Relaxed structures: Pm-3m FeNi3(100) on Fm-3m TiN(100)

4 cells of FeNi3(100) on 5 of TiN(100), with [001] along [01-3]; the film is strained by −4.5% and −4.5% in the plane and +5.0% along its normal. The learned potential PET-MAD placed the film on the substrate, for up to three pairs of terminations. DFT then relaxed up to 6 Å on each side of the interface, with the rest of the substrate held and the rest of the film rigid, and the same atoms of each slab alone.

The interface (16 Fe, 30 N, 48 Ni and 30 Ti atoms), relaxed in r2SCAN+rVV10:
124
Lattice="2.9929 5.9858 0 -5.9858 2.9929 0 0 0 40.32" pbc="T T F"
N -5.984 2.993 7.328
N -2.991 2.993 7.328
N 0.001 2.993 7.328
N -2.991 5.985 7.328
N 0.001 5.985 7.328
Ti -1.496 1.494 7.51
Ti -4.489 4.487 7.51
Ti -1.496 4.487 7.51
Ti 1.497 4.487 7.51
Ti -1.496 7.48 7.51
N -1.497 1.495 9.491
Ti -2.995 2.991 9.511
Ti -0.002 2.991 9.511
N -4.49 4.488 9.491
N -1.497 4.488 9.491
N 1.496 4.488 9.491
Ti -2.995 5.984 9.511
Ti -0.002 5.984 9.511
Ti 2.991 5.984 9.511
N -1.497 7.481 9.491
Ti -1.499 1.496 11.591
N -2.993 2.992 11.621
N 0 2.992 11.621
Ti -4.492 4.489 11.591
Ti -1.499 4.489 11.591
Ti 1.494 4.489 11.591
N -2.993 5.984 11.621
N 0 5.985 11.621
N 2.992 5.984 11.621
Ti -1.499 7.482 11.591
Ti 0.002 0.003 13.721
N -1.498 1.496 13.701
Ti -2.997 2.989 13.721
Ti -0.005 2.996 13.721
N -4.491 4.491 13.702
N -1.5 4.489 13.702
N 1.497 4.49 13.702
Ti -2.994 5.985 13.73
Ti 0.003 5.982 13.721
N -1.497 7.48 13.702
Ti -1.497 1.496 15.795
N -5.978 2.995 15.834
N -3.003 2.991 15.834
N -0.002 3.002 15.834
Ti -4.493 4.509 15.817
Ti -1.516 4.486 15.817
Ti 1.515 4.493 15.817
N 0.001 5.977 15.834
Ti -1.494 7.463 15.817
N -2.994 5.986 15.864
N -1.497 1.497 17.915
Ti -3.038 2.932 17.904
Ti -0.061 3.038 17.904
Ti -5.942 3.054 17.904
N -4.526 4.537 17.939
N -1.544 4.453 17.939
N 1.543 4.526 17.939
Ti 0.06 5.941 17.904
N -1.461 7.435 17.939
Ti -2.993 5.986 17.955
Ni -1.497 1.496 19.884
Fe 0.873 2.204 20.103
Fe -2.207 3.865 20.104
Fe 2.204 5.112 20.103
Fe -0.873 6.772 20.104
Ni -4.49 2.991 20.274
Ni -0.001 4.488 20.274
Ni -2.993 5.985 20.453
Ni -0.036 0.742 21.932
Ni -2.958 2.249 21.932
Ni -0.744 2.956 21.932
Ni 0.742 6.02 21.932
Ni 1.472 3.752 22.056
Ni -3.754 4.465 22.056
Ni -1.474 5.224 22.057
Ni -2.234 7.505 22.057
Ni -1.497 1.495 23.813
Fe 0.734 2.236 23.822
Ni -4.49 2.992 23.844
Fe -2.238 3.727 23.822
Ni -0.001 4.488 23.844
Fe 2.237 5.25 23.822
Fe -0.736 6.74 23.822
Ni -2.994 5.984 23.853
Ni -0.001 0.747 25.665
Ni -2.994 2.243 25.665
Ni -0.749 2.992 25.665
Ni 1.496 3.74 25.665
Ni -3.742 4.488 25.665
Ni -1.497 5.236 25.665
Ni 0.747 5.984 25.665
Ni -2.246 7.481 25.665
Ni -1.497 1.495 27.504
Fe 0.747 2.243 27.504
Ni -4.49 2.992 27.504
Fe -2.246 3.74 27.504
Ni -0.001 4.488 27.504
Fe 2.244 5.236 27.504
Ni -2.994 5.984 27.504
Fe -0.749 6.733 27.504
Ni -0.001 0.747 29.343
Ni -2.994 2.243 29.343
Ni -0.749 2.992 29.343
Ni 1.496 3.74 29.343
Ni -3.742 4.488 29.343
Ni -1.497 5.236 29.343
Ni 0.747 5.984 29.343
Ni -2.246 7.481 29.343
Ni -1.497 1.495 31.183
Fe 0.747 2.243 31.183
Ni -4.49 2.992 31.183
Fe -2.246 3.74 31.183
Ni -0.001 4.488 31.183
Fe 2.244 5.236 31.183
Ni -2.994 5.984 31.183
Fe -0.749 6.733 31.183
Ni -0.001 0.747 33.022
Ni -2.994 2.243 33.022
Ni -0.749 2.992 33.022
Ni 1.496 3.74 33.022
Ni -3.742 4.488 33.022
Ni -1.497 5.236 33.022
Ni 0.747 5.984 33.022
Ni -2.246 7.481 33.022

The strained slab of Pm-3m FeNi3(100) alone (16 Fe and 48 Ni atoms), relaxed in r2SCAN+rVV10:
64
Lattice="2.9929 5.9858 0 -5.9858 2.9929 0 0 0 25.92" pbc="T T F"
Fe 0.748 2.243 6.461
Fe -2.245 3.74 6.461
Fe 2.244 5.236 6.461
Fe -0.749 6.733 6.461
Ni -1.497 1.495 6.641
Ni -4.49 2.991 6.641
Ni 0 4.488 6.641
Ni -2.993 5.984 6.641
Ni 0 0.747 8.38
Ni -2.993 2.243 8.38
Ni -0.749 2.992 8.38
Ni 1.496 3.74 8.38
Ni -3.741 4.488 8.38
Ni -1.497 5.236 8.38
Ni 0.748 5.984 8.38
Ni -2.245 7.481 8.38
Ni -1.497 1.495 10.225
Fe 0.748 2.243 10.197
Ni -4.49 2.991 10.225
Fe -2.245 3.74 10.197
Ni 0 4.488 10.225
Fe 2.244 5.236 10.197
Ni -2.993 5.984 10.225
Fe -0.749 6.733 10.197
Ni 0 0.747 12.04
Ni -2.993 2.243 12.04
Ni -0.749 2.991 12.04
Ni 1.496 3.74 12.04
Ni -3.741 4.488 12.04
Ni -1.497 5.236 12.04
Ni 0.748 5.984 12.04
Ni -2.245 7.481 12.04
Ni -1.497 1.495 13.88
Fe 0.748 2.243 13.88
Ni -4.49 2.991 13.88
Fe -2.245 3.74 13.88
Ni 0 4.488 13.88
Fe 2.244 5.236 13.88
Ni -2.993 5.984 13.88
Fe -0.749 6.733 13.88
Ni 0 0.747 15.719
Ni -2.993 2.243 15.719
Ni -0.749 2.991 15.719
Ni 1.496 3.74 15.719
Ni -3.741 4.488 15.719
Ni -1.497 5.236 15.719
Ni 0.748 5.984 15.719
Ni -2.245 7.481 15.719
Ni -1.497 1.495 17.559
Fe 0.748 2.243 17.559
Ni -4.49 2.991 17.559
Fe -2.245 3.74 17.559
Ni 0 4.488 17.559
Fe 2.244 5.236 17.559
Ni -2.993 5.984 17.559
Fe -0.749 6.733 17.559
Ni 0 0.747 19.398
Ni -2.993 2.243 19.398
Ni -0.749 2.991 19.398
Ni 1.496 3.74 19.398
Ni -3.741 4.488 19.398
Ni -1.497 5.236 19.398
Ni 0.748 5.984 19.398
Ni -2.245 7.481 19.398

The interface (16 Fe, 30 N, 48 Ni and 30 Ti atoms), relaxed in r2SCAN+rVV10:
124
Lattice="2.9929 5.9858 0 -5.9858 2.9929 0 0 0 40.32" pbc="T T F"
N -5.984 2.993 7.34
N -2.991 2.993 7.34
N 0.001 2.993 7.34
N -2.991 5.985 7.34
N 0.001 5.985 7.34
Ti -1.496 1.494 7.522
Ti -4.489 4.487 7.522
Ti -1.496 4.487 7.522
Ti 1.497 4.487 7.522
Ti -1.496 7.48 7.522
N -1.497 1.495 9.503
Ti -2.995 2.991 9.523
Ti -0.002 2.991 9.523
N -4.49 4.488 9.503
N -1.497 4.488 9.503
N 1.496 4.488 9.503
Ti -2.995 5.984 9.523
Ti -0.002 5.984 9.523
Ti 2.991 5.984 9.523
N -1.497 7.481 9.503
Ti -1.499 1.496 11.603
N -2.993 2.992 11.633
N 0 2.992 11.633
Ti -4.492 4.489 11.603
Ti -1.499 4.489 11.603
Ti 1.494 4.489 11.603
N -2.993 5.984 11.633
N 0 5.985 11.633
N 2.992 5.984 11.633
Ti -1.499 7.482 11.603
Ti 0 0.003 13.729
N -1.499 1.498 13.716
Ti -2.998 2.995 13.729
Ti 0.001 2.991 13.729
N -4.491 4.489 13.7
N -1.498 4.488 13.716
N 1.495 4.49 13.716
Ti -2.997 5.983 13.729
Ti -0.002 5.986 13.74
N -1.5 7.482 13.716
Ti -1.494 1.506 15.82
Ti -4.492 4.49 15.808
Ti -1.503 4.481 15.82
Ti 1.502 4.486 15.82
N -0.003 5.987 15.848
Ti -1.508 7.488 15.819
N -0.005 0.003 15.868
N -2.997 2.992 15.867
N -0.001 2.996 15.868
N -2.994 5.985 15.868
N -1.519 1.508 17.922
N -4.492 4.49 17.856
N -1.48 4.481 17.923
N 1.504 4.511 17.923
Ti -0.003 5.988 17.883
N -1.51 7.464 17.922
Ti -0.01 0.032 17.977
Ti -3.027 2.987 17.975
Ti 0.029 3.002 17.978
Ti -2.988 5.955 17.977
Ni -1.826 1.345 19.858
Ni -1.178 4.654 19.859
Ni 1.332 4.821 19.858
Ni -1.345 7.166 19.858
Ni 0.123 2.479 20.348
Ni -5.471 3.133 20.346
Ni -3.132 3.523 20.343
Ni -3.522 5.864 20.345
Fe -0.007 5.997 21.72
Fe -1.507 3.004 21.988
Fe -3.002 7.493 21.988
Ni -0.815 0.789 22.095
Ni -3.779 2.196 22.094
Ni 0.767 3.812 22.094
Fe -4.496 4.5 22.107
Ni -2.192 5.221 22.093
Ni -2.27 1.501 23.869
Ni -0.019 2.262 23.882
Ni -5.252 2.994 23.882
Ni -2.991 3.747 23.882
Ni -0.741 4.507 23.869
Ni 1.481 5.265 23.869
Ni -3.744 6.008 23.882
Ni -1.499 6.729 23.869
Ni -0.757 0.76 25.706
Ni -3.75 2.256 25.706
Fe -1.505 3.004 25.706
Ni 0.74 3.753 25.706
Fe -4.498 4.501 25.706
Ni -2.253 5.249 25.706
Fe -0.009 5.997 25.706
Fe -3.002 7.494 25.706
Ni -2.253 1.508 27.545
Ni -0.009 2.256 27.545
Ni -5.246 3.004 27.545
Ni -3.002 3.753 27.545
Ni -0.757 4.501 27.545
Ni 1.488 5.249 27.545
Ni -3.75 5.997 27.545
Ni -1.505 6.746 27.545
Ni -0.757 0.76 29.384
Ni -3.75 2.256 29.384
Fe -1.505 3.004 29.384
Ni 0.74 3.753 29.384
Fe -4.498 4.501 29.384
Ni -2.253 5.249 29.384
Fe -0.009 5.997 29.384
Fe -3.002 7.494 29.384
Ni -2.253 1.508 31.224
Ni -0.009 2.256 31.224
Ni -5.246 3.004 31.224
Ni -3.002 3.753 31.224
Ni -0.757 4.501 31.224
Ni 1.488 5.249 31.224
Ni -3.75 5.997 31.224
Ni -1.505 6.746 31.224
Ni -0.757 0.76 33.063
Ni -3.75 2.256 33.063
Fe -1.505 3.004 33.063
Ni 0.74 3.753 33.063
Fe -4.498 4.501 33.063
Ni -2.253 5.249 33.063
Fe -0.009 5.997 33.063
Fe -3.002 7.494 33.063

The strained slab of Pm-3m FeNi3(100) alone (16 Fe and 48 Ni atoms), relaxed in r2SCAN+rVV10:
64
Lattice="2.9929 5.9858 0 -5.9858 2.9929 0 0 0 25.92" pbc="T T F"
Ni -2.255 1.511 6.595
Ni -0.011 2.259 6.595
Ni -5.248 3.007 6.595
Ni -3.003 3.755 6.595
Ni -0.759 4.503 6.595
Ni 1.486 5.252 6.595
Ni -3.752 6 6.595
Ni -1.507 6.748 6.595
Fe -1.507 3.007 8.335
Fe -4.5 4.503 8.335
Fe -0.011 6 8.335
Fe -3.003 7.496 8.335
Ni -0.759 0.762 8.397
Ni -3.752 2.259 8.397
Ni 0.738 3.755 8.397
Ni -2.255 5.252 8.397
Ni -2.255 1.511 10.21
Ni -0.011 2.259 10.21
Ni -5.248 3.007 10.21
Ni -3.003 3.755 10.21
Ni -0.759 4.504 10.21
Ni 1.486 5.252 10.21
Ni -3.752 6 10.21
Ni -1.507 6.748 10.21
Ni -0.759 0.762 12.04
Ni -3.752 2.259 12.04
Fe -1.507 3.007 12.04
Ni 0.738 3.755 12.04
Fe -4.5 4.504 12.04
Ni -2.255 5.252 12.04
Fe -0.01 6 12.04
Fe -3.003 7.497 12.04
Ni -2.255 1.511 13.88
Ni -0.01 2.259 13.88
Ni -5.248 3.007 13.88
Ni -3.003 3.755 13.88
Ni -0.759 4.504 13.88
Ni 1.486 5.252 13.88
Ni -3.752 6 13.88
Ni -1.507 6.748 13.88
Ni -0.759 0.762 15.719
Ni -3.752 2.259 15.719
Fe -1.507 3.007 15.719
Ni 0.738 3.755 15.719
Fe -4.5 4.504 15.719
Ni -2.255 5.252 15.719
Fe -0.01 6 15.719
Fe -3.003 7.497 15.719
Ni -2.255 1.511 17.559
Ni -0.01 2.259 17.559
Ni -5.248 3.007 17.559
Ni -3.003 3.755 17.559
Ni -0.759 4.504 17.559
Ni 1.486 5.252 17.559
Ni -3.752 6 17.559
Ni -1.507 6.748 17.559
Ni -0.759 0.762 19.398
Ni -3.752 2.259 19.398
Fe -1.507 3.007 19.398
Ni 0.738 3.755 19.398
Fe -4.5 4.504 19.398
Ni -2.255 5.252 19.398
Fe -0.01 6 19.398
Fe -3.003 7.497 19.398
